Relaxed crystal structures

Bi14O20(SO4) (Cm), relaxed in HSE06:
{"group": "Cm", "cell": {"a": 12.43, "b": 17.268, "c": 8.784, "beta": 134.88}, "sites": [["Bi", "2a", 0, 0, 0], ["Bi", "2a", 0.1122, 0, 0.6756], ["Bi", "2a", 0.3375, 0, 0.5571], ["Bi", "2a", 0.774, 0, 0.1089], ["Bi", "4b", 0.0546, 0.1528, 0.3384], ["Bi", "4b", 0.1546, 0.3305, 0.7336], ["Bi", "4b", 0.2494, 0.1704, 0.1272], ["Bi", "4b", 0.3533, 0.3276, 0.5266], ["Bi", "4b", 0.4496, 0.1715, 0.9273], ["S", "2a", 0.513, 0, 0.3205], ["O", "2a", 0.3509, 0, 0.1113], ["O", "2a", 0.5193, 0, 0.4964], ["O", "4b", 0.0507, 0.3773, 0.8287], ["O", "4b", 0.0496, 0.1232, 0.829], ["O", "4b", 0.0884, 0.4298, 0.338], ["O", "4b", 0.1295, 0.2456, 0.1487], ["O", "4b", 0.1731, 0.0767, 0.2743], ["O", "4b", 0.2298, 0.0779, 0.6316], ["O", "4b", 0.3084, 0.2444, 0.6613], ["O", "4b", 0.2935, 0.2543, -0.0066], ["O", "4b", 0.3755, 0.4236, 0.0363], ["O", "4b", 0.432, 0.4226, 0.3892], ["O", "4b", 0.4792, 0.2543, 0.5111]]}

Bi4Ge3O12 (I-43d), relaxed in HSE06:
{"group": "I-43d", "cell": {"a": 10.606}, "sites": [["Bi", "16c", 0.0899, 0.0899, 0.0899], ["Ge", "12a", 0.375, 0, 0.25], ["O", "48e", 0.0383, 0.1224, 0.6809]]}

Bi6O8S (R-3), relaxed in HSE06:
{"group": "R-3", "cell": {"a": 6.958, "c": 20.709}, "sites": [["Bi", "18f", -0.0087, 0.3145, 0.4299], ["O", "6c", 0, 0, 0.4126], ["O", "18f", 0.0589, 0.6449, 0.8014], ["S", "3a", 0, 0, 0]]}

Bi6O8S (C2/m), relaxed in HSE06:
{"group": "C2/m", "cell": {"a": 19.006, "b": 5.629, "c": 5.629, "beta": 97.72}, "sites": [["Bi", "4i", 0.1068, 0, 0.7265], ["Bi", "4i", 0.2557, 0, 0.2861], ["Bi", "4i", 0.385, 0, 0.8126], ["O", "8j", 0.1613, 0.2598, 0.9437], ["O", "8j", 0.1773, 0.2649, 0.4478], ["S", "2a", 0, 0, 0]]}

Bi6O8S (R-3), relaxed in HSEsol:
{"group": "R-3", "cell": {"a": 6.805, "c": 20.296}, "sites": [["Bi", "18f", 0.001, 0.3213, 0.4281], ["O", "6c", 0, 0, 0.4059], ["O", "18f", 0.0543, 0.6416, 0.8004], ["S", "3a", 0, 0, 0]]}
